Relaxed crystal structures

LiAl3B8 (P6/mmm), relaxed in r2SCAN:
{"group": "P6/mmm", "cell": {"a": 5.991, "c": 3.221}, "sites": [["Li", "1a", 0, 0, 0], ["Al", "3f", 0.5, 0, 0], ["B", "2d", "1/3", "2/3", 0.5], ["B", "6m", 0.1667, 0.3334, 0.5]]}

Al3B8 (P6/mmm), relaxed in r2SCAN:
{"group": "P6/mmm", "cell": {"a": 5.971, "c": 3.182}, "sites": [["Al", "3f", 0.5, 0, 0], ["B", "2d", "1/3", "2/3", 0.5], ["B", "6m", 0.1655, 0.331, 0.5]]}

Al3B8 (Fmmm), relaxed in r2SCAN:
{"group": "Fmmm", "cell": {"a": 5.97, "b": 10.331, "c": 6.323}, "sites": [["Al", "4b", 0, 0, 0.5], ["Al", "8e", 0.25, 0.25, 0], ["B", "16m", 0, 0.1661, 0.2438], ["B", "16k", 0.25, 0.0833, 0.25]]}

Al3B8 (Fmmm), relaxed in PBEsol:
{"group": "Fmmm", "cell": {"a": 5.976, "b": 10.331, "c": 6.294}, "sites": [["Al", "4b", 0, 0, 0.5], ["Al", "8e", 0.25, 0.25, 0], ["B", "16m", 0, 0.166, 0.2434], ["B", "16k", 0.25, 0.0832, 0.25]]}

Be5Al3B4 (P-43m), relaxed in r2SCAN:
{"group": "P-43m", "cell": {"a": 4.873}, "sites": [["Be", "1a", 0, 0, 0], ["Al", "3c", 0, 0.5, 0.5], ["Be", "1b", 0.5, 0.5, 0.5], ["Be", "3d", 0.5, 0, 0], ["B", "4e", 0.2438, 0.2438, 0.2438]]}

LiAl3B8 (P6/mmm), relaxed in r2SCAN:
{"group": "P6/mmm", "cell": {"a": 2.993, "c": 13.238}, "sites": [["Li", "1a", 0, 0, 0], ["Al", "2e", 0, 0, 0.2476], ["Al", "1b", 0, 0, 0.5], ["B", "4h", "1/3", "2/3", 0.1365], ["B", "4h", "1/3", "2/3", 0.3778]]}

MgBeAl3B7 (P-6m2), relaxed in r2SCAN:
{"group": "P-6m2", "cell": {"a": 6.138, "c": 3.277}, "sites": [["Mg", "1a", 0, 0, 0], ["Al", "3j", 0.4967, 0.5033, 0], ["Be", "1d", "1/3", "2/3", 0.5], ["B", "1f", "2/3", "1/3", 0.5], ["B", "3k", 0.1632, 0.8368, 0.5], ["B", "3k", 0.8327, 0.1673, 0.5]]}

BeAlB (P-6m2), relaxed in r2SCAN:
{"group": "P-6m2", "cell": {"a": 3.279, "c": 3.092}, "sites": [["Al", "1a", 0, 0, 0], ["Be", "1d", "1/3", "2/3", 0.5], ["B", "1f", "2/3", "1/3", 0.5]]}

Al7B18 (P6/mmm), relaxed in r2SCAN:
{"group": "P6/mmm", "cell": {"a": 8.954, "c": 3.192}, "sites": [["Al", "1a", 0, 0, 0], ["Al", "6j", 0.3425, 0, 0], ["B", "6m", 0.1113, 0.2226, 0.5], ["B", "6m", 0.2231, 0.4462, 0.5], ["B", "6m", 0.4437, 0.8874, 0.5]]}

Al3B8 (Cmmm), relaxed in r2SCAN:
{"group": "Cmmm", "cell": {"a": 10.232, "b": 6.445, "c": 2.996}, "sites": [["Al", "2b", 0.5, 0, 0], ["Al", "4h", 0.229, 0, 0.5], ["B", "8p", 0.1655, 0.2555, 0], ["B", "8q", 0.0844, 0.2653, 0.5]]}

Al3B8 (Pmmm), relaxed in r2SCAN:
{"group": "Pmmm", "cell": {"a": 10.332, "b": 3.222, "c": 2.988}, "sites": [["Al", "1b", 0.5, 0, 0], ["Al", "2j", 0.2297, 0, 0.5], ["B", "2k", 0.1628, 0.5, 0], ["B", "2k", 0.3325, 0.5, 0], ["B", "2l", 0.0812, 0.5, 0.5], ["B", "2l", 0.4162, 0.5, 0.5]]}

Al3B8 (Cmmm), relaxed in r2SCAN:
{"group": "Cmmm", "cell": {"a": 5.963, "b": 6.34, "c": 5.166}, "sites": [["Al", "2b", 0.5, 0, 0], ["Al", "4h", 0.243, 0, 0.5], ["B", "8n", 0, 0.2491, 0.3326], ["B", "8m", 0.25, 0.25, 0.1664]]}

Al7B18 (R-3m), relaxed in r2SCAN:
{"group": "R-3m", "cell": {"a": 8.937, "c": 9.588}, "sites": [["Al", "3a", 0, 0, 0], ["Al", "18f", 0.3406, 0, 0], ["B", "18h", 0.1101, 0.8899, 0.502], ["B", "18h", 0.2221, 0.7779, 0.5024], ["B", "18h", 0.4442, 0.5558, 0.5006]]}

Al2B5 (C2/m), relaxed in r2SCAN:
{"group": "C2/m", "cell": {"a": 14.908, "b": 5.168, "c": 4.367, "beta": 133.12}, "sites": [["Al", "4i", 0.1919, 0, -0.0184], ["Al", "4i", 0.4036, 0, 0.0007], ["B", "8j", 0.1008, 0.3334, 0.5035], ["B", "8j", 0.3011, 0.3337, 0.5051], ["B", "4h", 0, 0.1672, 0.5]]}

Al2B5 (C2/m), relaxed in r2SCAN:
{"group": "C2/m", "cell": {"a": 14.123, "b": 2.997, "c": 5.969, "beta": 99.5}, "sites": [["Al", "4i", 0.0884, 0.5, 0.3616], ["Al", "4i", 0.1966, 0, 0.7964], ["B", "4i", 0.037, 0, 0.6312], ["B", "4i", 0.0721, 0.5, 0.7578], ["B", "4i", 0.1383, 0.5, 0.0276], ["B", "4i", 0.1693, 0, 0.162], ["B", "4i", 0.2347, 0, 0.4327]]}

Al2B5 (R-3m), relaxed in r2SCAN:
{"group": "R-3m", "cell": {"a": 2.926, "c": 24.189}, "sites": [["Al", "6c", 0, 0, 0.068], ["B", "6c", 0, 0, 0.3376], ["B", "6c", 0, 0, 0.1937], ["B", "3b", 0, 0, 0.5]]}
